Relaxed structures from a DFT study of these cases:
- an O vacancy near the interface of amorphous HfO2 on amorphous InGaZn4O7
- an O vacancy with 2 Al in place of 2 Hf beside it near the interface of amorphous HfO2 on amorphous InGaZn4O7

They can include metastable forms and reference structures, such as a clean host or a free molecule. Learned potentials proposed many of the starting structures, and made any amorphous part.

A periodic cell (Al2Ga11Hf38In11O156Zn44), relaxed in r2SCAN:
262
Lattice="11 0 0 0 11 0 0 0 26.5684" pbc="T T T"
O 4.356 8.63 0.163
O 2.943 6.475 0.642
O 10.944 7.129 0.557
In 1.475 2.493 0.859
O 6.768 8.967 0.906
O 9.707 9.502 0.866
Zn 0.168 10.771 1.048
Zn 7.346 7.105 1.119
O 6.177 5.547 1.316
Zn 5.91 1.788 1.413
O 1.263 4.464 1.466
Zn 2.847 8.358 1.48
O 5.155 10.978 1.537
O 1.841 9.949 1.564
In 7.981 10.512 1.584
O 10.867 1.558 2.028
Zn 4.422 6.013 1.958
Zn 3.319 0.04 2.195
Zn 10.179 7.932 2.188
O 7.807 1.433 2.327
O 2.634 1.85 2.484
Zn 5.54 9.12 2.512
O 5.405 3.23 2.566
O 8.909 4.112 2.672
Zn 6.93 4.356 2.693
Ga 9.31 2.348 2.783
O 8.435 7.247 2.78
O 4.239 7.785 2.885
Zn 1.478 5.15 3.22
O 3.461 5.395 3.593
O 7.052 9.935 3.579
Zn 0.997 1.82 3.732
In 3.757 3.197 3.747
O 0.13 6.495 3.658
O 10.274 9.154 3.912
O 3.996 10.574 4.037
In 9.064 5.695 4.115
Zn 5.8 0.203 4.409
O 1.734 3.506 4.446
O 9.978 1.863 4.52
Zn 8.223 8.677 4.456
O 7.108 4.866 4.62
Ga 3.625 7.012 4.62
O 2.209 8.343 4.581
Zn 10.168 10.921 4.723
Ga 0.424 7.941 4.777
O 5.057 2.044 5.038
O 1.274 0.278 5.115
Ga 2.751 10.014 5.197
Zn 6.408 3.337 5.475
O 8.307 7.182 5.668
O 5.069 7.353 5.717
Zn 1.07 4.665 5.925
O 10.072 4.936 5.856
Zn 9.586 3.045 6.118
Zn 6.556 6.126 6.096
O 8.925 10.368 6.106
O 2.408 6.075 6.217
O 6.018 10.811 6.407
O 0.131 7.938 6.591
Ga 1.202 1.326 6.674
O 7.791 2.389 6.732
Zn 4.7 1.298 6.781
Zn 5.35 8.928 6.827
Ga 7.708 0.468 6.936
O 5.383 4.464 6.88
O 3.301 9.457 6.91
O 0.484 2.978 6.956
In 9.508 6.552 7.312
O 2.881 1.091 7.393
Zn 3.753 5.309 7.434
Zn 10.222 9.564 7.389
Zn 2.059 7.676 7.545
O 0.123 0.295 7.76
O 7.671 5.505 7.957
In 6.601 3.628 8.424
O 6.332 8.32 8.414
O 5.242 1.984 8.54
Ga 2.716 10.452 8.506
O 7.746 0.224 8.745
O 10.756 5.557 8.703
O 3.569 6.881 8.735
Zn 0.699 3.856 8.757
O 9.444 8.36 8.768
O 2.655 4.149 8.899
O 1.523 9.074 8.899
Zn 3.367 2.369 9.253
Ga 0.288 0.936 9.501
Zn 5.841 0.459 9.557
In 6.803 6.468 9.59
O 4.246 10.238 9.638
Zn 4.635 8.304 9.668
O 2.107 0.802 9.839
O 10.761 2.609 9.927
In 7.783 9.307 9.857
O 5.434 4.901 10.072
In 10.977 8.93 10.318
O 7.398 3.059 10.351
In 3.388 5.555 10.393
Ga 10.351 5.929 10.424
O 10.137 10.859 10.391
Zn 8.314 1.307 10.475
O 8.525 6.102 10.855
O 6.311 8.009 10.928
O 4.046 2.2 11.136
O 0.632 7.104 11.084
O 6.964 10.931 11.089
Zn 5.64 3.365 11.44
Zn 8.503 4.227 11.481
O 3.821 7.343 11.549
In 3.446 0.069 11.558
O 9.077 8.807 11.561
O 10.604 4.626 11.74
Zn 10.716 2.669 11.923
O 1.627 9.995 11.991
Zn 2.214 8.191 12.144
O 2.549 4.771 12.155
O 9.117 1.529 12.32
Zn 9.51 10.604 12.291
Zn 2.682 2.76 12.449
Zn 8.424 7.304 12.612
Ga 5.291 7.963 12.567
O 4.807 9.763 12.619
Zn 0.847 5.719 12.741
Zn 6.511 10.711 12.958
O 0.966 2.14 13.258
O 5.295 4.006 13.279
O 8.285 3.992 13.315
O 6.624 6.965 13.449
O 3.686 0.908 13.525
O 6.532 1.535 13.674
O 1.571 7.24 13.695
Zn 3.647 4.937 13.83
Zn 1.099 10.895 13.755
Ga 8.225 2.274 13.916
O 10.293 9.92 13.907
Zn 6.809 4.99 13.992
O 9.667 6.623 14.065
Zn 10.902 8.116 14.324
O 3.017 3.127 14.421
O 7.213 9.531 14.361
O 4.549 8.113 14.62
Zn 4.116 10.239 14.575
Hf 4.88 2.183 14.681
O 2.25 9.667 14.928
Al 1.528 2.419 15.019
O 9.271 1.335 15.128
O 2.974 5.699 15.444
Hf 8.83 10.235 15.407
O 1.112 0.833 15.533
Hf 2.632 7.681 15.489
Hf 6.398 7.783 15.561
O 7.338 5.84 15.702
Al 9.008 6.415 15.697
O 7.546 3.267 15.838
O 4.855 0.639 16.028
O 4.849 3.72 16.07
O 8.572 8.133 16.088
O 0.715 7.762 16.175
O 1.559 3.313 16.592
O 10.39 9.878 16.615
O 7.65 0.257 16.695
O 5.244 6.587 16.9
Hf 1.425 10.337 16.877
Hf 8.662 2.072 17.036
Hf 3.199 4.547 17.102
O 5.902 9.048 17.051
Hf 6.468 4.459 17.24
O 9.809 6.095 17.247
O 2.961 8.812 17.216
Hf 5.881 0.013 17.713
Hf 10.373 8.036 17.675
O 10.017 3.486 17.913
O 1.96 0.836 18.048
O 10.104 1.003 18.22
Hf 4.455 7.87 18.239
O 7.197 2.737 18.281
O 2.917 6.228 18.272
Hf 0.769 2.346 18.391
O 4.774 4.235 18.454
O 7.515 5.552 18.571
O 0.501 9.514 18.693
O 8.829 8.704 18.918
O 4.721 9.858 19.006
O 2.209 3.825 19.051
Hf 9.332 5.032 19.091
O 7.403 0.173 19.156
O 5.073 1.477 19.222
O 0.392 7.066 19.357
Hf 9.357 10.664 19.554
O 5.691 7.445 19.85
Hf 1.817 5.704 20.026
Hf 4.131 3.232 20.05
Hf 7.147 1.958 20.317
O 8.559 3.608 20.372
Hf 7.66 7.867 20.353
O 0.566 2.051 20.451
O 2.83 7.599 20.55
Hf 1.112 8.823 20.453
O 10.867 4.744 20.618
O 2.396 10.384 20.57
Hf 4.342 10.998 20.569
O 8.95 1.141 20.849
O 8.898 6.433 20.792
O 5.834 3.423 21.074
O 3.47 4.945 21.129
O 10.85 10.38 21.059
O 3.288 1.71 21.167
O 8.34 9.564 21.329
O 6.106 0.564 21.508
Hf 9.965 2.762 21.545
Hf 4.676 7.45 21.682
Hf 1.54 0.789 21.794
O 4.678 9.485 21.937
O 10.864 7.999 22.082
O 6.687 8.036 22.209
Hf 10.167 5.924 22.341
O 1.357 5.982 22.251
O 5.67 5.905 22.622
O 7.804 2.56 22.671
Hf 6.542 10.095 22.802
O 10.807 1.196 22.934
Hf 6.491 4.097 22.927
Hf 9.858 9.92 22.867
O 1.697 3.29 22.965
O 1.586 9.7 22.951
O 10.26 3.996 23.143
Hf 2.925 4.72 23.11
O 8.239 5.56 23.34
O 3.505 7.276 23.333
Hf 1.46 7.699 23.488
O 4.583 3.504 23.614
O 8.258 10.953 23.581
O 2.354 1.002 23.737
O 8.757 8.36 23.847
Hf 7.08 7.097 24.117
O 5.695 0.592 24.253
Hf 0.505 2.502 24.491
O 10.899 6.738 24.483
O 5.972 8.891 24.54
Hf 7.719 1.569 24.676
O 10.777 9.679 24.736
Hf 4.032 1.907 24.847
Zn 9.117 4.22 24.84
O 2.403 5.712 24.836
O 7.17 3.658 24.939
Hf 1.818 10.453 24.951
O 9.513 2.143 25.094
O 5.56 6.136 25.254
O 2.141 8.449 25.268
Hf 3.879 7.197 25.464
O 2.372 2.919 25.592
O 10.953 4.142 25.698
Hf 9.815 8.113 25.653
O 3.621 0.051 25.768
O 8.179 6.958 25.91
O 0.795 0.885 26.031
Hf 5.516 10.202 26.097
O 7.25 0.425 26.336
O 5.125 2.61 26.348
Zn 5.9 4.426 26.262
Hf 1.068 5.648 26.411

A periodic cell (Al2Ga11Hf38In11O156Zn44), relaxed in r2SCAN:
262
Lattice="11 0 0 0 11 0 0 0 26.5684" pbc="T T T"
O 4.371 8.637 0.148
O 10.947 7.119 0.544
O 2.951 6.484 0.646
In 1.465 2.496 0.859
O 6.775 8.972 0.893
O 9.712 9.496 0.861
Zn 7.338 7.107 1.106
Zn 0.166 10.77 1.051
O 6.174 5.545 1.315
Zn 5.899 1.794 1.408
Zn 2.847 8.365 1.449
O 1.284 4.469 1.473
O 5.156 10.981 1.529
O 1.844 9.953 1.567
In 7.985 10.517 1.568
O 10.861 1.558 2.034
Zn 4.416 6.01 1.95
Zn 3.322 0.048 2.188
Zn 10.174 7.922 2.173
O 7.797 1.432 2.326
O 2.623 1.851 2.493
Zn 5.541 9.134 2.481
O 5.404 3.225 2.587
O 8.904 4.108 2.676
Zn 6.926 4.356 2.691
Ga 9.303 2.343 2.784
O 8.43 7.24 2.776
O 4.247 7.794 2.869
Zn 1.472 5.153 3.227
O 3.455 5.41 3.606
O 7.052 9.936 3.572
Zn 0.989 1.821 3.737
In 3.743 3.201 3.748
O 0.119 6.49 3.657
O 10.267 9.15 3.91
O 3.994 10.566 4.035
In 9.056 5.688 4.116
Zn 5.799 0.213 4.384
Zn 8.211 8.653 4.426
O 9.966 1.854 4.524
O 1.724 3.511 4.457
O 7.101 4.857 4.625
Ga 3.648 7.041 4.583
O 2.203 8.327 4.594
Zn 10.151 10.912 4.726
Ga 0.411 7.935 4.775
O 5.035 2.038 5.044
O 1.272 0.274 5.12
Ga 2.744 10.008 5.19
Zn 6.382 3.334 5.47
O 8.291 7.174 5.666
O 5.066 7.356 5.713
Zn 1.056 4.658 5.943
O 10.059 4.929 5.86
Zn 9.571 3.04 6.114
Zn 6.544 6.115 6.099
O 8.927 10.368 6.126
O 2.38 6.057 6.294
O 6.022 10.818 6.39
O 0.104 7.919 6.586
Ga 1.187 1.314 6.68
O 7.779 2.385 6.74
Zn 4.681 1.278 6.779
Zn 5.391 8.953 6.754
Ga 7.706 0.465 6.944
O 5.369 4.47 6.884
O 3.304 9.461 6.904
O 0.462 2.96 6.961
In 9.489 6.539 7.316
O 2.864 1.101 7.425
Zn 10.206 9.536 7.404
Zn 3.728 5.269 7.479
Zn 2.027 7.638 7.551
O 0.129 0.258 7.765
O 7.658 5.489 7.968
O 6.39 8.312 8.346
In 6.599 3.608 8.413
O 5.245 1.969 8.527
Ga 2.687 10.427 8.492
O 10.707 5.511 8.721
O 7.736 0.207 8.754
Zn 0.688 3.832 8.76
O 3.553 6.874 8.831
O 9.449 8.326 8.791
O 2.642 4.128 8.908
O 1.51 9.031 8.888
Zn 3.347 2.336 9.242
Ga 0.26 0.879 9.508
Zn 4.676 8.338 9.459
Zn 5.818 0.461 9.582
In 6.763 6.43 9.596
O 4.231 10.229 9.606
O 2.072 0.737 9.862
O 10.765 2.564 9.924
In 7.774 9.27 9.854
O 5.392 4.862 10.042
Zn 8.308 1.288 10.441
O 7.388 3.041 10.364
Ga 10.279 5.879 10.434
In 0.006 8.877 10.361
O 10.113 10.792 10.399
In 3.35 5.515 10.451
O 6.108 7.976 10.849
O 8.455 6.08 10.883
O 4.047 2.123 11.095
O 0.58 7.022 11.12
O 6.957 10.904 11.097
Zn 5.607 3.321 11.383
In 3.374 10.999 11.542
Zn 8.427 4.212 11.565
O 9.018 8.732 11.576
O 10.455 4.563 11.768
Zn 10.798 2.634 11.898
O 3.738 6.957 12.038
O 1.578 9.854 11.973
O 2.349 4.62 12.091
O 9.142 1.509 12.274
Zn 2.179 8.078 12.293
Zn 9.45 10.53 12.284
Zn 2.723 2.678 12.477
Ga 5.237 7.928 12.564
O 4.731 9.712 12.585
Zn 8.438 7.225 12.676
Zn 0.707 5.651 12.788
Zn 6.404 10.731 12.941
O 5.173 4.01 13.168
O 0.983 2.074 13.275
O 8.109 4.008 13.417
O 6.611 7.018 13.427
O 3.672 0.903 13.482
Zn 3.535 5.05 13.646
O 6.541 1.564 13.709
Ga 8.275 2.235 13.792
O 1.405 7.142 13.801
Zn 1.021 10.826 13.769
O 10.211 9.876 13.922
Zn 6.564 5.063 13.965
O 9.602 6.406 14.157
O 7.151 9.6 14.334
O 3.03 3.16 14.476
Zn 10.704 8.004 14.455
Zn 4.082 10.236 14.608
Hf 4.859 2.21 14.67
O 4.533 8.182 14.73
O 2.217 9.63 14.879
Al 1.56 2.372 15.042
O 9.261 1.493 15.14
O 3.111 5.718 15.397
Hf 8.743 10.335 15.413
O 1.101 0.796 15.538
Hf 2.6 7.676 15.503
Al 8.962 5.574 15.637
O 7.21 5.935 15.647
Hf 6.475 7.883 15.562
O 4.779 0.679 16.011
O 5.142 3.742 16.021
O 8.477 8.342 16.132
O 8.383 3.945 16.173
O 0.683 7.909 16.225
O 7.567 0.485 16.607
O 1.651 3.271 16.615
O 10.288 9.992 16.615
Hf 1.344 10.268 16.865
Hf 3.302 4.536 17.033
O 5.347 6.612 17.035
Hf 8.783 2.205 17.111
O 5.873 9.119 17.055
O 9.755 6.077 17.151
O 2.92 8.809 17.223
Hf 6.555 4.734 17.376
Hf 10.115 8.049 17.505
Hf 5.864 0.087 17.685
O 1.944 0.719 18.061
O 10.22 3.546 18.106
O 10.11 1.063 18.23
O 7.245 2.87 18.243
O 2.884 6.188 18.167
Hf 4.449 7.935 18.239
Hf 0.868 2.316 18.44
O 4.823 4.276 18.444
O 7.617 5.803 18.744
O 0.338 9.441 18.667
O 8.75 8.699 18.931
O 4.722 9.9 18.993
O 7.438 0.249 19.08
O 2.288 3.796 19.061
O 5.085 1.514 19.198
Hf 9.508 5.137 19.16
O 0.271 6.902 19.305
Hf 9.349 10.652 19.54
O 5.644 7.44 19.848
Hf 4.156 3.243 20.048
Hf 1.834 5.696 19.97
Hf 7.184 2.002 20.288
Hf 7.649 7.745 20.316
O 8.602 3.663 20.375
Hf 1.064 8.792 20.377
O 0.612 2.025 20.474
O 2.806 7.582 20.455
Hf 4.34 0.004 20.56
O 2.383 10.331 20.557
O 10.929 4.703 20.7
O 8.97 1.157 20.825
O 8.963 6.434 20.91
O 10.858 10.371 21.046
O 5.863 3.443 21.066
O 3.495 4.976 21.115
O 3.293 1.703 21.154
O 8.329 9.548 21.304
O 6.133 0.561 21.452
Hf 10.001 2.774 21.529
Hf 4.669 7.437 21.667
Hf 1.551 0.741 21.808
O 4.682 9.483 21.908
O 10.911 8.023 22.065
O 6.682 8.014 22.177
O 1.39 6.013 22.265
Hf 10.216 5.912 22.421
O 5.666 5.902 22.621
O 7.807 2.55 22.66
Hf 6.563 10.08 22.736
Hf 9.85 9.899 22.834
O 10.82 1.19 22.926
Hf 6.513 4.094 22.936
O 1.714 3.324 22.977
O 1.634 9.739 22.982
Hf 2.945 4.744 23.099
O 10.269 3.969 23.172
O 3.512 7.31 23.332
O 8.231 5.521 23.393
Hf 1.478 7.739 23.482
O 4.595 3.508 23.611
O 8.258 10.923 23.569
O 2.341 1.033 23.757
O 8.784 8.315 23.808
Hf 7.084 7.095 24.1
O 5.698 0.608 24.235
Hf 0.518 2.502 24.477
O 10.916 6.729 24.466
O 5.997 8.902 24.512
Hf 7.728 1.551 24.649
O 10.78 9.663 24.71
Hf 4.034 1.921 24.842
O 2.431 5.71 24.843
O 7.158 3.621 24.949
Zn 9.113 4.185 24.865
Hf 1.824 10.463 24.969
O 9.52 2.127 25.091
O 5.568 6.138 25.251
O 2.136 8.45 25.287
Hf 3.887 7.199 25.457
O 2.369 2.922 25.603
Hf 9.825 8.106 25.638
O 10.955 4.134 25.718
O 3.634 0.054 25.76
O 8.176 6.983 25.905
O 0.792 0.881 26.044
Hf 5.529 10.208 26.063
O 7.252 0.426 26.324
Zn 5.892 4.423 26.253
O 5.097 2.623 26.367
Hf 1.083 5.639 26.405

A periodic cell (Al2Ga11Hf38In11O156Zn44), relaxed in r2SCAN:
262
Lattice="11 0 0 0 11 0 0 0 26.5684" pbc="T T T"
O 4.381 8.656 0.158
O 10.963 7.13 0.547
O 2.961 6.505 0.653
In 1.467 2.509 0.85
O 6.793 8.98 0.883
O 9.726 9.504 0.859
Zn 0.18 10.778 1.041
Zn 7.344 7.109 1.098
O 6.182 5.545 1.323
Zn 5.905 1.803 1.413
Zn 2.846 8.378 1.438
O 1.309 4.481 1.474
O 5.162 10.99 1.531
O 1.843 9.957 1.595
In 8 10.524 1.563
Zn 4.418 6.003 1.939
O 10.862 1.568 2.027
Zn 3.328 0.054 2.188
Zn 10.172 7.927 2.169
O 7.797 1.438 2.324
O 2.623 1.855 2.487
Zn 5.555 9.145 2.455
O 5.404 3.227 2.603
O 8.902 4.111 2.679
Zn 6.926 4.357 2.694
Ga 9.303 2.347 2.778
O 8.43 7.242 2.776
O 4.271 7.801 2.851
Zn 1.472 5.156 3.233
O 3.456 5.421 3.612
O 7.057 9.94 3.567
Zn 0.988 1.817 3.727
In 3.734 3.202 3.749
O 0.11 6.475 3.666
O 10.268 9.14 3.913
O 3.987 10.549 4.036
In 9.047 5.688 4.119
Zn 5.789 0.201 4.378
Zn 8.203 8.647 4.42
O 9.959 1.845 4.517
O 1.717 3.509 4.454
Ga 3.683 7.07 4.534
O 7.091 4.851 4.633
O 2.207 8.305 4.6
Zn 10.139 10.906 4.711
Ga 0.41 7.92 4.775
O 5.017 2.023 5.045
O 1.269 0.264 5.106
Ga 2.734 9.997 5.189
Zn 6.362 3.322 5.456
O 8.274 7.171 5.667
O 5.049 7.344 5.724
Zn 1.02 4.635 5.943
O 10.027 4.91 5.868
Zn 9.546 3.018 6.107
Zn 6.532 6.106 6.105
O 8.907 10.373 6.113
O 2.313 6.017 6.358
O 5.998 10.797 6.384
O 0.081 7.906 6.58
Ga 1.179 1.289 6.67
O 7.752 2.374 6.736
Zn 4.665 1.254 6.777
Zn 5.353 8.942 6.77
Ga 7.675 0.455 6.936
O 0.44 2.927 6.944
O 5.344 4.451 6.88
O 3.278 9.455 6.911
In 9.465 6.523 7.318
O 2.849 1.088 7.437
Zn 10.17 9.515 7.375
Zn 3.703 5.246 7.459
Zn 1.99 7.612 7.556
O 0.151 0.199 7.75
O 7.621 5.492 7.978
In 6.575 3.598 8.404
O 6.349 8.303 8.364
O 5.228 1.948 8.53
Ga 2.651 10.402 8.506
O 7.7 0.192 8.743
Zn 0.667 3.802 8.736
O 10.694 5.49 8.719
O 3.56 6.877 8.818
O 9.412 8.313 8.764
O 2.623 4.084 8.943
O 1.496 8.986 8.912
Zn 3.344 2.29 9.22
Ga 0.222 0.85 9.484
Zn 4.643 8.357 9.498
Zn 5.758 0.454 9.635
In 6.718 6.428 9.612
O 4.175 10.231 9.647
O 10.639 2.528 9.816
In 7.729 9.262 9.825
O 2.03 0.73 9.868
O 5.369 4.839 10.046
O 7.357 3.019 10.35
In 10.945 8.842 10.341
Zn 8.297 1.278 10.383
In 3.35 5.544 10.418
Ga 10.25 5.815 10.433
O 10.081 10.772 10.392
O 8.425 6.049 10.879
O 6.062 7.976 10.883
O 4.08 2.034 11.123
O 6.952 10.893 11.096
O 0.473 6.999 11.164
Zn 5.619 3.306 11.4
O 8.956 8.71 11.534
In 3.223 0.01 11.614
Zn 8.375 4.186 11.562
Zn 10.714 2.551 11.799
O 10.401 4.479 11.761
O 1.521 9.716 11.935
O 2.234 4.749 12.02
Zn 2.678 2.907 12.137
O 3.744 6.935 12.065
Zn 2.105 7.925 12.242
O 9.076 1.485 12.263
Zn 9.332 10.506 12.255
Zn 8.382 7.215 12.635
Ga 5.19 7.975 12.624
O 4.668 9.783 12.603
O 1.164 1.765 12.723
Zn 0.48 5.646 12.895
Zn 6.367 10.74 12.928
O 5.111 4.05 13.138
O 8.022 3.986 13.403
O 6.598 7.033 13.443
O 6.423 1.594 13.646
Zn 3.443 5.101 13.597
O 3.429 0.842 13.706
Zn 0.892 10.434 13.714
Ga 8.191 2.215 13.773
O 1.363 7.099 13.827
O 10.079 9.743 13.878
Zn 6.508 5.076 13.975
O 9.616 6.302 14.107
Al 1.937 1.749 14.338
O 2.931 3.18 14.298
O 7.089 9.621 14.339
Zn 10.634 7.922 14.516
Hf 4.808 2.302 14.665
O 4.531 8.177 14.697
Zn 4.119 10.206 14.702
O 2.216 9.572 14.878
O 9.185 1.44 15.085
O 1.006 0.733 15.338
O 3.153 5.726 15.378
Hf 8.695 10.312 15.414
Hf 2.58 7.648 15.52
Al 8.964 5.536 15.629
Hf 6.462 7.857 15.58
O 7.215 5.91 15.65
O 4.807 0.735 16.003
O 5.171 3.771 15.982
O 8.467 8.301 16.1
O 8.411 3.915 16.152
O 0.668 7.875 16.229
O 7.578 0.469 16.636
O 10.27 9.963 16.583
Hf 1.313 10.278 16.819
O 1.967 3.308 16.869
O 5.342 6.622 17.033
O 5.855 9.141 17.031
Hf 8.827 2.182 17.087
Hf 3.386 4.619 17.067
O 9.759 6.067 17.128
O 2.911 8.818 17.209
Hf 6.604 4.708 17.396
Hf 10.115 8.03 17.522
Hf 5.86 0.116 17.693
O 1.929 0.714 17.97
O 10.279 3.554 18.09
O 10.14 1.063 18.203
O 7.287 2.852 18.224
O 2.918 6.238 18.241
Hf 4.444 7.954 18.246
Hf 0.97 2.39 18.404
O 4.887 4.261 18.471
O 0.35 9.434 18.641
O 7.651 5.792 18.729
O 8.753 8.716 18.921
O 4.723 9.921 18.986
O 7.44 0.249 19.092
O 5.104 1.538 19.22
Hf 9.551 5.138 19.159
O 2.296 3.827 19.326
O 0.252 6.878 19.284
Hf 9.37 10.678 19.518
O 5.66 7.452 19.844
Hf 4.182 3.278 20.098
Hf 1.839 5.716 20.05
Hf 7.205 2.006 20.289
Hf 7.666 7.767 20.326
O 8.63 3.659 20.356
Hf 1.081 8.829 20.368
O 0.629 2.026 20.47
O 2.794 7.629 20.51
O 2.39 10.374 20.53
Hf 4.362 0.011 20.573
O 10.926 4.725 20.732
O 8.988 1.162 20.82
O 8.96 6.44 20.922
O 10.864 10.381 21.035
O 5.91 3.457 21.093
O 3.338 1.713 21.188
O 3.612 5.109 21.17
O 8.341 9.551 21.306
O 6.154 0.571 21.466
Hf 10.029 2.78 21.523
Hf 4.687 7.393 21.665
Hf 1.569 0.773 21.795
O 4.698 9.473 21.893
O 10.936 8.024 22.052
O 6.693 8.017 22.181
O 1.413 6.009 22.278
Hf 10.219 5.922 22.437
O 7.854 2.552 22.674
O 5.729 5.911 22.675
Hf 6.567 10.079 22.739
Hf 9.862 9.897 22.822
O 10.841 1.205 22.923
O 1.762 3.346 22.968
Hf 6.554 4.089 22.957
O 1.652 9.752 22.965
Hf 2.992 4.768 23.126
O 10.306 3.968 23.181
O 3.543 7.308 23.343
O 8.272 5.514 23.421
Hf 1.509 7.754 23.464
O 4.628 3.516 23.623
O 8.274 10.912 23.573
O 2.349 1.053 23.759
O 8.813 8.299 23.795
Hf 7.098 7.095 24.1
O 5.715 0.609 24.24
Hf 0.548 2.521 24.46
O 10.953 6.741 24.469
O 6.01 8.9 24.519
Hf 7.766 1.546 24.65
O 10.794 9.674 24.702
Hf 4.049 1.927 24.843
Zn 9.141 4.18 24.878
O 2.465 5.715 24.863
O 7.182 3.612 24.968
Hf 1.834 10.476 24.954
O 9.552 2.127 25.098
O 5.587 6.152 25.28
O 2.156 8.465 25.275
Hf 3.909 7.218 25.464
O 2.389 2.934 25.6
Hf 9.848 8.112 25.631
O 10.979 4.139 25.728
O 3.644 0.06 25.755
O 8.197 6.993 25.908
O 0.814 0.888 26.046
Hf 5.544 10.221 26.058
O 7.268 0.433 26.325
Zn 5.905 4.424 26.254
O 5.101 2.629 26.377
Hf 1.1 5.652 26.407
